Relaxed point defects in Ba2InTaO6 (Fm-3m)

Each is one defect in a periodic cell, named by the atoms that it adds and removes. Nearby atoms may have rearranged, and its site needn't be the most stable one. Unless it was free, the lattice is the bulk crystal's, which may come from another functional.

One interstitial In atom (Ba12In7O36Ta6, charge +3), loosely relaxed in r2SCAN:
61
Lattice="8.3048 4.1524 -4.1524 4.1524 -8.3048 -4.1524 -4.1524 -4.1524 -8.3048" pbc="T T T"
Ba 6.281 -6.215 -14.581
O 4.155 -6.158 -12.553
O 6.152 -4.144 -12.564
O 6.334 -8.34 -12.495
O 8.362 -6.322 -12.508
Ta 4.132 -4.127 -12.492
O 2.005 -8.298 -12.384
In 4.172 -8.32 -12.439
O 4.143 -2.174 -12.447
In 4.162 -0.053 -12.423
Ba 6.255 -6.216 -11.05
O 4.232 -4.217 -10.488
O 0.04 -8.299 -10.44
Ba 2.129 -6.238 -10.385
Ba 6.235 -2.112 -10.399
Ba 2.054 -10.43 -10.303
O 8.269 -4.177 -10.277
Ba 2.057 -2.099 -10.342
O 4.142 -0.037 -10.293
O 4.189 -8.251 -10.239
O -0.042 -4.115 -10.242
Ta 4.071 -8.42 -8.276
In 0.023 -8.283 -8.31
O 4.192 -6.287 -8.257
In 6.234 -6.25 -8.287
O 0.048 -6.162 -8.289
O 8.279 -6.205 -8.338
O 2.013 -4.166 -8.313
O 6.295 -4.207 -8.276
O 10.31 -4.208 -8.331
In 4.102 -4.09 -8.3
Ta 8.415 -4.078 -8.303
O 8.307 -2.186 -8.264
O 4.185 -2.007 -8.311
Ta 4.207 -0.055 -8.325
O 6.17 -0.021 -8.339
In 8.32 -0.02 -8.288
O 2.177 -8.294 -8.248
O -1.965 -4.196 -8.168
Ta 0.056 -4.21 -8.238
O 0.03 -2.179 -8.17
O 4.222 -8.302 -6.304
O 0.091 -4.222 -6.267
O 8.303 -4.25 -6.336
O 4.173 -0.011 -6.323
Ba 2.157 -6.2 -6.208
Ba 2.098 -2.06 -6.226
Ba 6.242 -2.124 -6.201
O 8.245 0.03 -6.158
Ba 6.184 2.01 -6.218
O 4.173 -4.178 -6.103
Ba 6.25 -6.268 -5.522
O 0.027 -2.006 -4.154
O 4.131 -6.169 -4.07
O 2.167 -4.168 -4.094
Ta 4.13 -4.131 -4.101
O 4.148 -2.178 -4.119
In 4.234 -0.093 -4.125
O 2.039 0.013 -4.146
O 6.325 -0.014 -4.106
Ba 2.104 -2.071 -2.025

One interstitial In atom (Ba12In7O36Ta6, charge +1), loosely relaxed in r2SCAN:
61
Lattice="8.3048 4.1524 -4.1524 4.1524 -8.3048 -4.1524 -4.1524 -4.1524 -8.3048" pbc="T T T"
Ba 6.248 -6.198 -14.614
O 6.311 -8.341 -12.563
O 8.343 -6.336 -12.572
O 4.126 -6.134 -12.57
In 4.151 -8.305 -12.458
Ta 4.095 -4.106 -12.5
O 6.132 -4.084 -12.549
O 4.092 -2.155 -12.459
O 1.994 -8.275 -12.358
In 4.142 -0.026 -12.433
Ba 6.238 -6.22 -11.111
O -0.025 -8.233 -10.457
O 4.197 -4.195 -10.495
Ba 2.104 -6.226 -10.394
Ba 2.05 -2.078 -10.366
Ba 6.239 -2.104 -10.405
Ba 2.06 -10.408 -10.304
O 4.186 -8.262 -10.284
O 8.287 -4.16 -10.301
O -0.04 -4.113 -10.265
O 4.183 -0.071 -10.305
O 2.12 -8.422 -8.305
Ta 4.074 -8.382 -8.297
In 0.012 -8.278 -8.327
O 3.877 -6.36 -8.285
In 6.228 -6.215 -8.321
O 0.063 -6.149 -8.297
O 8.563 -6.099 -8.306
Ta 0.056 -4.195 -8.261
O 2.003 -4.118 -8.318
In 4.142 -4.142 -8.307
Ta 8.385 -4.067 -8.305
O 10.337 -4.042 -8.303
O 6.363 -3.865 -8.303
O 8.444 -2.116 -8.286
O 4.105 -2.014 -8.276
Ta 4.189 -0.071 -8.342
O 6.144 -0.081 -8.309
O -1.979 -4.217 -8.219
O 0.018 -2.168 -8.196
O 4.163 -8.303 -6.303
O 0.041 -4.194 -6.294
O 8.276 -4.188 -6.323
O 4.107 0.049 -6.342
Ba 2.123 -6.215 -6.21
Ba 2.068 -2.054 -6.235
Ba 6.236 -2.092 -6.218
O 8.261 0.048 -6.163
Ba 6.178 2.067 -6.241
O 4.196 -4.199 -6.115
Ba 6.218 -6.242 -5.529
In 0.001 -4.15 -4.152
O 4.2 -2.136 -4.182
O -0.127 -2.031 -4.172
O 2.164 -4.071 -4.145
Ta 4.12 -4.082 -4.116
O 1.946 -0.264 -4.136
In 4.162 -0.009 -4.148
O 6.301 -0.026 -4.136
O 4.119 -6.121 -4.042
Ba 2.067 -2.048 -2.052

One interstitial In atom (Ba12In7O36Ta6, charge +2, atomic moments summing to 0.8 μB), loosely relaxed in r2SCAN:
61
Lattice="8.3048 4.1524 -4.1524 4.1524 -8.3048 -4.1524 -4.1524 -4.1524 -8.3048" pbc="T T T"
Ba 6.252 -6.195 -14.61
O 6.315 -8.333 -12.557
O 8.35 -6.318 -12.563
O 4.126 -6.135 -12.57
O 6.133 -4.093 -12.556
In 4.152 -8.304 -12.456
Ta 4.104 -4.104 -12.506
O 4.102 -2.154 -12.468
O 1.993 -8.287 -12.367
In 4.142 -0.032 -12.434
Ba 6.238 -6.213 -11.106
O -0.015 -8.246 -10.456
O 4.19 -4.189 -10.502
Ba 2.111 -6.224 -10.394
Ba 2.045 -2.079 -10.364
Ba 6.228 -2.102 -10.407
Ba 2.057 -10.412 -10.312
O 4.196 -8.248 -10.268
O 8.285 -4.17 -10.295
O -0.031 -4.12 -10.258
O 4.174 -0.057 -10.307
Ta 4.065 -8.391 -8.29
In 0.012 -8.27 -8.327
O 2.144 -8.339 -8.299
O 4.045 -6.307 -8.271
In 6.225 -6.225 -8.325
O 0.051 -6.148 -8.287
O 8.405 -6.148 -8.303
Ta 0.047 -4.196 -8.256
O 2 -4.132 -8.307
In 4.108 -4.101 -8.309
Ta 8.391 -4.064 -8.309
O 10.313 -4.118 -8.308
O 6.315 -4.04 -8.304
O 8.362 -2.144 -8.291
O 4.136 -2.001 -8.284
Ta 4.192 -0.054 -8.342
O 6.15 -0.042 -8.313
O -1.981 -4.2 -8.216
O 0.014 -2.166 -8.2
O 4.161 -8.296 -6.307
O 0.041 -4.191 -6.285
O 8.271 -4.197 -6.334
O 4.112 0.045 -6.342
Ba 2.128 -6.199 -6.218
Ba 6.232 -2.102 -6.221
Ba 2.072 -2.045 -6.233
O 8.261 0.046 -6.171
Ba 6.171 2.05 -6.233
O 4.188 -4.19 -6.114
Ba 6.223 -6.244 -5.564
In 0.001 -4.151 -4.152
O 4.171 -2.15 -4.173
O -0.053 -2.006 -4.167
O 4.12 -6.139 -4.057
O 2.158 -4.112 -4.141
Ta 4.118 -4.098 -4.116
O 1.99 -0.103 -4.118
In 4.195 -0.048 -4.144
O 6.304 -0.012 -4.146
Ba 2.078 -2.051 -2.049

O in place of one Ba atom (Ba11In6O37Ta6, charge -2), loosely relaxed in r2SCAN:
60
Lattice="8.3048 4.1524 -4.1524 4.1524 -8.3048 -4.1524 -4.1524 -4.1524 -8.3048" pbc="T T T"
Ba 6.166 -6.204 -14.593
O 8.611 -6.642 -13.569
O 6.354 -8.165 -12.558
O 4.233 -2.191 -12.613
O 1.989 -8.285 -12.48
Ta 4.183 -4.159 -12.486
In 4.143 -8.333 -12.431
O 4.112 -6.153 -12.424
O 6.177 -4.231 -12.432
O 8.408 -6.21 -12.14
O -0.094 -8.146 -10.475
O 4.14 -4.1 -10.492
Ba 6.224 -6.259 -10.364
Ba 2.078 -6.241 -10.395
Ba 2.065 -2.121 -10.402
Ba 6.287 -2.083 -10.412
O 4.291 -8.273 -10.287
O 0.074 -4.208 -10.32
O 8.368 -4.169 -10.307
O 4.172 -0.542 -10.349
In 0.05 -8.227 -8.351
O -1.963 -4.137 -8.433
O 6.324 -4.094 -8.368
O 0.143 -2.154 -8.413
O 8.368 -2.159 -8.364
Ta 4.192 -0.057 -8.378
Ta 4.134 -8.315 -8.321
O 2.182 -8.154 -8.305
O 4.241 -6.297 -8.335
O -0.041 -6.119 -8.283
O 8.273 -6.14 -8.292
O 2.006 -4.225 -8.313
In 4.155 -4.157 -8.31
O 10.308 -4.203 -8.259
Ta -0.01 -4.112 -8.293
Ta 8.319 -4.148 -8.318
In -4.099 -4.134 -8.248
O 4.07 -2.019 -8.182
O 6.147 -0.144 -8.17
O 4.115 -8.237 -6.3
O 0.038 -4.171 -6.34
O 8.263 -4.116 -6.326
O 4.06 -0.009 -6.327
Ba 2.111 -6.204 -6.228
Ba 6.211 -6.237 -6.202
Ba 2.077 -2.079 -6.213
Ba 6.211 -2.097 -6.217
O 8.363 -0.08 -6.17
Ba 6.306 2.09 -6.218
O 4.186 -4.205 -6.145
In -0.031 -4.109 -4.205
O 2.157 -4.089 -4.213
O 4.185 -2.16 -4.229
In 4.153 -0.007 -4.179
O 6.333 0.046 -4.22
O 4.043 -6.141 -4.143
Ta 4.182 -4.182 -4.119
O 1.997 -0.009 -4.072
O 0.014 -1.968 -4.039
Ba 2.095 -2.041 -2.109

O in place of one Ba atom (Ba11In6O37Ta6, charge -4), loosely relaxed in r2SCAN:
60
Lattice="8.3048 4.1524 -4.1524 4.1524 -8.3048 -4.1524 -4.1524 -4.1524 -8.3048" pbc="T T T"
Ba 6.171 -6.206 -14.595
O 1.937 -8.329 -12.6
O 6.279 -8.36 -12.487
O 4.098 -6.159 -12.52
Ta 4.129 -4.172 -12.532
O 6.125 -4.177 -12.487
O 4.143 -2.18 -12.481
In 4.073 -8.385 -12.38
O 8.185 -6.338 -12.442
O -0.088 -8.257 -10.506
O 4.13 -4.171 -10.516
Ba 2.072 -6.269 -10.364
Ba 6.144 -6.255 -10.373
Ba 2.047 -2.098 -10.407
Ba 6.232 -2.04 -10.409
O 4.127 -7.865 -10.349
O -0.037 -4.2 -10.347
O 8.254 -4.162 -10.313
O 4.055 -0.067 -10.349
O 0.053 -2.207 -8.457
Ta 4.071 -8.575 -8.404
In 0.012 -8.355 -8.366
O 0.007 -6.19 -8.388
O -1.999 -4.236 -8.353
O 1.974 -4.183 -8.392
In 4.129 -4.203 -8.352
O 4.139 -2.014 -8.381
Ta 4.141 0.018 -8.4
O 4.196 -6.309 -8.314
O 8.182 -6.162 -8.292
Ta -0.043 -4.15 -8.303
O 10.254 -4.236 -8.324
O 6.288 -4.091 -8.304
Ta 8.27 -4.102 -8.306
O 8.314 -2.166 -8.335
O 6.103 -0.063 -8.306
O 2.125 -8.276 -8.229
O 0.038 -4.388 -6.39
O 4.122 -0.036 -6.357
O 4.17 -7.996 -6.308
Ba 2.105 -6.251 -6.308
Ba 6.135 -6.277 -6.286
O 8.298 -4.137 -6.322
Ba 2.174 -2.102 -6.34
Ba 6.229 -2.06 -6.265
O 4.083 -4.161 -6.181
O 8.281 -0.161 -6.171
Ba 6.039 2.071 -6.184
O -0.144 -1.858 -5.428
In -0.086 -3.76 -4.292
In 4.152 -8.288 -4.212
O 3.956 -6.126 -4.161
Ta 4.131 -4.184 -4.162
O 2.109 -4.018 -4.2
O 4.208 -2.17 -4.213
O 1.936 -0.164 -4.227
In 4.09 -0.034 -4.18
O 6.274 0.032 -4.192
O -0.089 -1.933 -3.119
Ba 2.154 -2.078 -2.049

O in place of one Ba atom (Ba11In6O37Ta6, charge -1, atomic moments summing to 0.9 μB), loosely relaxed in r2SCAN:
60
Lattice="8.3048 4.1524 -4.1524 4.1524 -8.3048 -4.1524 -4.1524 -4.1524 -8.3048" pbc="T T T"
Ba 6.203 -6.207 -14.589
O 8.857 -6.666 -13.614
In 0.043 -12.422 -12.451
O 1.985 -8.298 -12.522
O 6.393 -8.129 -12.487
Ta 4.179 -4.158 -12.47
O 6.171 -4.233 -12.467
O 4.235 -2.175 -12.532
In 4.14 -8.332 -12.422
O 4.107 -6.151 -12.429
O 8.454 -6.188 -12.356
O -0.059 -8.164 -10.472
O 4.18 -4.113 -10.478
Ba 2.073 -6.232 -10.391
Ba 6.211 -6.247 -10.352
Ba 2.034 -2.137 -10.412
Ba 6.273 -2.066 -10.418
O 4.238 -8.269 -10.293
O 0.008 -4.165 -10.308
O 8.31 -4.206 -10.326
O 4.058 -0.349 -10.339
O -1.974 -4.117 -8.363
O 8.383 -2.172 -8.359
O 0.158 -2.136 -8.385
Ta 4.12 -8.334 -8.336
In 0.033 -8.161 -8.348
O 2.169 -8.162 -8.268
O 4.239 -6.316 -8.336
O -0.067 -6.093 -8.276
O 8.258 -6.148 -8.301
O 1.998 -4.219 -8.337
In 4.148 -4.199 -8.3
Ta 8.315 -4.154 -8.321
O 10.304 -4.221 -8.326
Ta -0.023 -4.085 -8.278
O 6.321 -4.085 -8.316
Ta 4.197 -0.164 -8.301
O 4.051 -2.044 -8.227
O 6.143 -0.22 -8.213
O 4.159 -8.266 -6.312
O 0.066 -4.167 -6.327
O 8.321 -4.134 -6.324
O 4.149 0.023 -6.338
Ba 2.106 -6.2 -6.227
Ba 6.214 -6.244 -6.21
Ba 2.039 -2.112 -6.18
Ba 6.251 -2.123 -6.185
O 8.317 -0.051 -6.155
Ba 6.299 2.086 -6.208
O 4.146 -4.183 -6.146
O 4.032 -6.136 -4.154
In -0.033 -4.124 -4.192
O 2.151 -4.084 -4.162
O 4.202 -2.154 -4.218
O 1.993 -0.051 -4.15
In 4.146 -0.013 -4.158
O 6.331 0.052 -4.167
Ta 4.183 -4.182 -4.118
O -0.021 -1.984 -4.064
Ba 2.085 -2.042 -2.113

O in place of one Ba atom (Ba11In6O37Ta6, charge -3, atomic moments summing to 0.9 μB), loosely relaxed in r2SCAN:
60
Lattice="8.3048 4.1524 -4.1524 4.1524 -8.3048 -4.1524 -4.1524 -4.1524 -8.3048" pbc="T T T"
Ba 6.131 -6.204 -14.595
O 8.593 -6.658 -13.801
O 6.335 -8.153 -12.562
O 4.281 -2.192 -12.561
O 1.985 -8.313 -12.488
O 6.174 -4.281 -12.452
In 8.369 -4.279 -12.517
Ta 4.183 -4.162 -12.477
In 4.14 -8.337 -12.437
O 4.065 -6.152 -12.45
O 8.359 -6.284 -11.742
O -0.093 -8.157 -10.49
O 4.161 -4.14 -10.489
Ba 2.053 -6.266 -10.384
Ba 2.092 -2.095 -10.36
Ba 6.274 -2.084 -10.403
O 4.175 -0.507 -10.355
O 4.279 -8.253 -10.284
Ba 6.195 -6.247 -10.344
O 0.073 -4.192 -10.332
O 8.372 -4.026 -10.28
O -1.958 -4.141 -8.444
O 6.325 -4.094 -8.353
O 0.148 -2.176 -8.389
Ta 4.211 0.128 -8.4
Ta 4.144 -8.316 -8.314
O 2.187 -8.185 -8.3
O 4.217 -6.293 -8.289
O -0.038 -6.167 -8.336
O 8.265 -6.127 -8.33
O 2.005 -4.251 -8.327
Ta -0.006 -4.156 -8.307
O 10.314 -4.206 -8.255
In 4.154 -4.121 -8.312
Ta 8.321 -4.138 -8.327
O 8.363 -2.142 -8.291
O 4.062 -1.992 -8.254
In -4.089 -4.11 -8.239
O 6.161 -0.121 -8.203
O 0.036 -4.228 -6.351
O 4.122 -8.258 -6.293
Ba 2.092 -6.217 -6.257
O 8.266 -4.15 -6.319
Ba 6.169 -2.059 -6.258
Ba 2.122 -2.05 -6.27
O 4.081 -0.15 -6.315
Ba 6.224 -6.225 -6.204
O 4.183 -4.154 -6.155
O 8.35 -0.032 -6.166
Ba 6.34 2.103 -6.184
O 4.025 -6.13 -4.221
In -0.026 -4.098 -4.215
O 2.155 -4.068 -4.223
O 4.207 -2.155 -4.185
In 4.163 0.005 -4.194
O 6.341 0.086 -4.195
Ta 4.176 -4.174 -4.132
O 0.032 -1.964 -4.055
O 2.001 0.006 -4.069
Ba 2.115 -2.06 -2.096

O in place of one Ta atom (Ba12In6O37Ta5, charge +1, atomic moments summing to 1.8 μB), loosely relaxed in r2SCAN:
60
Lattice="8.3048 4.1524 -4.1524 4.1524 -8.3048 -4.1524 -4.1524 -4.1524 -8.3048" pbc="T T T"
Ba 6.228 -6.235 -14.535
In 4.118 -8.284 -12.551
O 1.947 -8.315 -12.535
O 4.128 -6.117 -12.523
O 6.145 -4.162 -12.476
In 8.259 -4.151 -12.461
Ta 4.162 -4.136 -12.473
O 4.195 -2.128 -12.467
O 6.303 -8.286 -12.446
O 8.3 -6.304 -12.417
In 4.166 0.001 -12.34
O -0.033 -8.356 -10.507
O 4.157 -4.111 -10.492
O 4.141 -8.309 -10.443
Ba 2.069 -2.069 -10.373
Ba 6.228 -2.071 -10.374
Ba 2.145 -10.244 -10.302
Ba 2.139 -6.296 -10.315
Ba 6.103 -6.3 -10.313
O 8.281 -4.175 -10.305
O -0.04 -4.149 -10.298
O 4.133 0.031 -10.243
O 2.049 -8.234 -8.36
O 10.319 -4.22 -8.38
O 4.168 -6.168 -8.284
O 8.215 -6.201 -8.307
O -0.052 -6.104 -8.263
Ta 8.294 -4.196 -8.342
O -2.021 -4.108 -8.295
Ta -0.026 -4.119 -8.295
O 1.949 -4.099 -8.324
In 4.119 -4.059 -8.328
O 6.302 -4.145 -8.301
O 8.309 -2.217 -8.316
O -0.021 -2.131 -8.335
O 4.172 -1.949 -8.303
In 8.321 -0.123 -8.304
Ta 4.142 0.04 -8.266
O 6.169 0.062 -8.26
O 4.558 -8.707 -7.918
O 4.312 -8.458 -6.443
Ba 2.147 -6.31 -6.365
O 8.343 -4.176 -6.355
Ba 6.185 -6.239 -6.256
O -0.027 -4.063 -6.277
O 4.085 -0.015 -6.257
Ba 6.254 2.128 -6.28
O 4.103 -4.107 -6.175
Ba 6.216 -2.085 -6.236
Ba 2.032 -2.049 -6.227
O 8.316 0.038 -6.178
O 4.098 -6.177 -4.251
Ta 4.125 -4.161 -4.187
O 2.129 -4.127 -4.167
O 6.343 0.053 -4.173
O 4.146 -2.158 -4.141
In 4.263 -0.027 -4.123
O 0.145 -1.824 -4.011
O 1.842 -0.164 -4.017
Ba 2.149 -2.143 -2.01

O in place of one Ta atom (Ba12In6O37Ta5, charge -1, atomic moments summing to 1.8 μB), loosely relaxed in r2SCAN:
60
Lattice="8.3048 4.1524 -4.1524 4.1524 -8.3048 -4.1524 -4.1524 -4.1524 -8.3048" pbc="T T T"
Ba 6.219 -6.232 -14.544
In 4.119 -8.336 -12.573
O 4.118 -6.13 -12.56
O 1.943 -8.333 -12.539
O 6.335 -8.297 -12.533
O 8.329 -6.3 -12.476
Ta 4.139 -4.151 -12.461
O 6.107 -4.154 -12.49
In 8.184 -4.176 -12.454
O 4.144 -2.175 -12.397
In 4.16 -0.006 -12.376
Ba 2.098 -10.351 -10.48
O 4.13 -8.324 -10.546
O 4.134 -4.147 -10.501
O 0.067 -8.282 -10.423
Ba 2.072 -2.093 -10.366
Ba 6.237 -2.09 -10.389
Ba 2.225 -6.331 -10.293
O 0.037 -4.229 -10.263
O 8.382 -4.18 -10.333
O 4.191 0.012 -10.283
Ba 6.027 -6.415 -10.219
O 3.668 -8.786 -8.372
O -0.019 -2.204 -8.399
O 2.266 -8.513 -8.307
O 8.298 -6.152 -8.293
O 4.147 -6.131 -8.283
Ta 0.031 -4.171 -8.304
Ta 8.307 -4.181 -8.335
O 1.99 -4.098 -8.281
In 4.148 -4.093 -8.292
O 6.339 -4.087 -8.347
O 8.358 -2.19 -8.333
O 4.161 -1.971 -8.318
In 8.306 -0.112 -8.32
Ta 4.16 0.027 -8.291
O 6.166 -0.02 -8.308
O 0.108 -6.197 -8.23
O -1.953 -4.216 -8.22
O 10.294 -4.191 -8.248
Ba 6.073 -6.362 -6.35
O 8.29 -4.136 -6.355
Ba 2.263 -6.336 -6.322
O 0.03 -4.073 -6.275
O 4.161 0.008 -6.319
Ba 6.204 -2.091 -6.225
Ba 1.975 -1.95 -6.182
O 8.278 0.079 -6.19
Ba 6.243 2.096 -6.172
O 4.188 -8.31 -6.1
O 4.088 -4.097 -6.102
O -0.262 -1.888 -4.172
O 6.309 0.019 -4.179
O 4.072 -6.107 -4.091
Ta 4.132 -4.115 -4.143
O 2.117 -4.014 -4.076
O 4.208 -2.147 -4.142
O 2.14 -0.097 -4.147
In 4.214 -0.01 -4.12
Ba 1.983 -1.932 -2.122

O in place of one Ta atom (Ba12In6O37Ta5, charge -3), loosely relaxed in r2SCAN:
60
Lattice="8.3048 4.1524 -4.1524 4.1524 -8.3048 -4.1524 -4.1524 -4.1524 -8.3048" pbc="T T T"
In 8.305 -8.262 -16.474
Ba 6.22 -6.203 -14.539
O 6.359 -8.358 -12.656
In 4.119 -8.312 -12.56
O 4.139 -6.084 -12.577
O 8.206 -6.33 -12.475
Ta 4.139 -4.119 -12.465
O 1.938 -8.275 -12.418
In 8.23 -4.157 -12.431
O 6.127 -4.144 -12.366
O 4.197 -2.145 -12.416
O 4.231 -8.305 -10.563
O -0.175 -8.195 -10.461
O 4.039 -4.111 -10.511
Ba 2.049 -2.112 -10.379
Ba 6.243 -2.056 -10.371
Ba 2.208 -10.17 -10.309
Ba 6.002 -6.385 -10.259
O 0.034 -4.224 -10.316
O 4.323 -0.008 -10.259
Ba 2.275 -6.461 -10.155
O 8.343 -4.198 -10.241
O 6.308 -4.038 -8.366
O -0.03 -2.182 -8.438
O 1.951 -8.364 -8.342
O 4.19 -6.107 -8.311
Ta 8.264 -4.192 -8.302
O -1.983 -4.149 -8.334
Ta -0.023 -4.138 -8.311
O 1.957 -4.089 -8.264
In 4.14 -4.084 -8.298
O 8.329 -2.183 -8.299
O 4.201 -1.971 -8.3
In 8.349 -0.071 -8.323
Ta 4.162 0.051 -8.286
O 8.151 -6.201 -8.243
O -0.056 -6.119 -8.231
O 6.189 0.076 -8.198
O 10.228 -4.239 -8.08
Ba 2.221 -6.352 -6.399
Ba 6.406 2.322 -6.363
Ba 5.99 -6.356 -6.321
O -0.082 -4.078 -6.309
O 8.137 -4.133 -6.314
Ba 2.029 -2.021 -6.32
O 4.039 0.002 -6.306
Ba 6.209 -2.081 -6.215
O 8.422 0.101 -6.185
O 4.188 -4.116 -6.119
O 3.983 -8.148 -6.003
O 0.178 -2.012 -4.423
O 1.973 -0.245 -4.253
O 6.326 0.093 -4.305
O 2.147 -4.157 -4.248
O 4.173 -2.127 -4.187
Ta 4.129 -4.116 -4.139
In 4.235 -0.028 -4.149
O 4.146 -6.077 -3.991
O 0.627 -0.74 -3.806
Ba 2.092 -2.03 -2.018

O in place of one Ta atom (Ba12In6O37Ta5, charge -5), loosely relaxed in r2SCAN:
60
Lattice="8.3048 4.1524 -4.1524 4.1524 -8.3048 -4.1524 -4.1524 -4.1524 -8.3048" pbc="T T T"
In 8.315 -8.278 -16.551
Ba 6.242 -6.221 -14.564
O 8.253 -6.329 -12.662
In 4.111 -8.292 -12.583
O 6.351 -8.331 -12.641
O 4.177 -2.174 -12.571
Ta 4.127 -4.151 -12.493
In 8.178 -4.137 -12.454
O 1.933 -8.245 -12.42
O 6.113 -4.135 -12.361
O 4.138 -6.097 -12.332
O 4.199 -8.286 -10.587
O -0.228 -8.148 -10.5
O 4.036 -3.972 -10.498
Ba 2.093 -10.2 -10.409
Ba 2.082 -2.077 -10.371
Ba 6.197 -2.064 -10.394
O 8.293 -4.395 -10.265
O 4.257 -0.144 -10.312
Ba 2.243 -6.428 -10.206
Ba 5.993 -6.406 -10.174
O 0.231 -4.315 -10.232
O 8.295 -2.214 -8.581
O -0.072 -2.137 -8.576
O 1.86 -8.199 -8.372
O 4.11 -6.067 -8.379
In 8.316 -0.183 -8.352
Ta 8.286 -4.195 -8.336
O -1.964 -4.102 -8.331
Ta 0.027 -4.081 -8.261
O 6.316 -4.089 -8.347
In 4.112 -4.05 -8.284
Ta 4.154 0.041 -8.288
O 6.16 -0.005 -8.26
O 10.264 -4.129 -8.164
O 4.195 -1.959 -8.215
O -0.075 -6.059 -8.083
O 1.967 -3.978 -8.106
O 8.339 -6.112 -8.043
Ba 6.48 2.344 -6.506
Ba 2.254 -6.374 -6.431
Ba 6.002 -6.389 -6.396
O 4.116 0.145 -6.354
O -0.121 -3.907 -6.293
O 8.214 -3.878 -6.339
Ba 6.165 -2.076 -6.205
O 4.097 -8.198 -6.104
O 4.259 -4.198 -6.134
O 8.366 -0.298 -6.134
Ba 1.807 -1.818 -5.959
O -0.372 -1.572 -4.452
O 2.168 -4.366 -4.356
O 4.121 -2.158 -4.275
O 6.309 0.042 -4.287
Ta 4.096 -4.132 -4.177
O 2.223 0.049 -4.062
In 4.235 0.02 -4.124
O 4.199 -6.111 -3.976
O 0.456 -2.424 -3.633
Ba 2.179 -1.831 -2.006

O in place of one Ta atom (Ba12In6O37Ta5, charge -2, atomic moments summing to 0.9 μB), loosely relaxed in r2SCAN:
60
Lattice="8.3048 4.1524 -4.1524 4.1524 -8.3048 -4.1524 -4.1524 -4.1524 -8.3048" pbc="T T T"
Ba 6.224 -6.225 -14.538
In 4.113 -8.343 -12.575
O 4.108 -6.128 -12.57
O 1.946 -8.377 -12.547
O 6.344 -8.301 -12.532
O 8.336 -6.295 -12.48
Ta 4.14 -4.151 -12.461
O 6.108 -4.151 -12.493
In 8.181 -4.172 -12.45
O 4.141 -2.178 -12.387
In 4.149 -0.003 -12.377
O 4.119 -8.357 -10.557
Ba 2.109 -10.347 -10.49
O 4.127 -4.144 -10.505
O 0.075 -8.292 -10.413
Ba 2.063 -2.095 -10.366
Ba 6.237 -2.09 -10.396
Ba 2.226 -6.34 -10.289
O 0.069 -4.253 -10.254
O 8.39 -4.173 -10.33
O 4.192 0.009 -10.289
Ba 5.995 -6.464 -10.17
O -0.047 -2.207 -8.427
O 3.678 -8.774 -8.317
O 2.267 -8.512 -8.306
O 4.097 -6.108 -8.292
O 8.316 -6.14 -8.291
Ta 0.036 -4.163 -8.308
Ta 8.303 -4.183 -8.33
In 4.134 -4.087 -8.288
O 6.333 -4.087 -8.349
O 1.98 -4.045 -8.274
O 8.352 -2.182 -8.33
O 4.178 -1.968 -8.334
In 8.313 -0.105 -8.323
Ta 4.171 0.033 -8.296
O 6.179 -0.013 -8.34
O 0.125 -6.195 -8.216
O -1.957 -4.229 -8.236
O 10.277 -4.182 -8.208
Ba 6.034 -6.426 -6.404
O 8.276 -4.121 -6.351
Ba 2.258 -6.329 -6.319
O 0.025 -4.059 -6.274
O 4.217 -0.004 -6.346
Ba 6.203 -2.099 -6.226
Ba 1.979 -1.928 -6.154
O 8.273 0.082 -6.194
Ba 6.247 2.106 -6.164
O 4.118 -8.328 -6.087
O 4.08 -4.089 -6.098
O -0.254 -1.88 -4.166
O 2.188 -0.085 -4.152
O 6.312 0.031 -4.184
O 4.057 -6.112 -4.077
Ta 4.148 -4.118 -4.144
O 2.121 -3.998 -4.071
O 4.288 -2.177 -4.123
In 4.207 -0.031 -4.131
Ba 1.969 -1.892 -2.165

O in place of one Ta atom (Ba12In6O37Ta5, charge -4, atomic moments summing to 0.9 μB), loosely relaxed in r2SCAN:
60
Lattice="8.3048 4.1524 -4.1524 4.1524 -8.3048 -4.1524 -4.1524 -4.1524 -8.3048" pbc="T T T"
In 8.313 -8.271 -16.506
Ba 6.25 -6.197 -14.531
O 6.346 -8.363 -12.676
O 4.154 -6.084 -12.697
In 4.122 -8.308 -12.557
Ta 4.154 -4.12 -12.477
O 1.935 -8.28 -12.404
In 8.22 -4.144 -12.434
O 8.193 -6.341 -12.331
O 6.135 -4.135 -12.316
O 4.173 -2.148 -12.289
O 4.234 -8.228 -10.554
O -0.204 -8.326 -10.482
O 3.988 -4.219 -10.526
Ba 2.062 -10.192 -10.43
Ba 2.065 -2.093 -10.369
Ba 6.248 -2.047 -10.386
O 0.193 -4.092 -10.256
O 4.326 0.145 -10.283
Ba 2.26 -6.454 -10.173
Ba 6.025 -6.406 -10.173
O 8.392 -3.977 -10.24
O 4.176 -1.984 -8.463
O 1.921 -8.372 -8.382
O 8.404 -6.113 -8.442
O -1.968 -4.134 -8.355
O 6.332 -4.082 -8.409
O -0.023 -6.107 -8.346
O 4.136 -6.084 -8.26
Ta 8.303 -4.179 -8.301
Ta 0.021 -4.121 -8.274
In 4.13 -4.069 -8.302
O -0.048 -2.167 -8.271
In 8.334 -0.13 -8.3
Ta 4.162 0.032 -8.288
O 6.149 -0.035 -8.193
O 10.271 -4.117 -8.062
O 1.974 -4.032 -8.137
O 8.318 -2.177 -8.092
Ba 2.256 -6.36 -6.413
Ba 6.019 -6.404 -6.384
O 4.076 -0.153 -6.354
Ba 6.366 2.296 -6.372
O -0.105 -4.262 -6.292
O 8.114 -4.305 -6.315
Ba 6.201 -2.091 -6.218
O 8.472 0.227 -6.172
O 4.032 -8.274 -6.05
O 4.218 -3.983 -6.13
Ba 1.939 -1.888 -6.148
O -0.269 -2.227 -4.532
O 6.345 0.065 -4.37
O 2.131 -4.048 -4.284
O 4.103 -6.071 -4.16
Ta 4.116 -4.093 -4.173
O 4.232 -2.137 -4.054
In 4.277 0.006 -4.141
O 2.265 0.07 -4.076
O 0.345 -1.209 -3.82
Ba 2.135 -1.915 -2.072
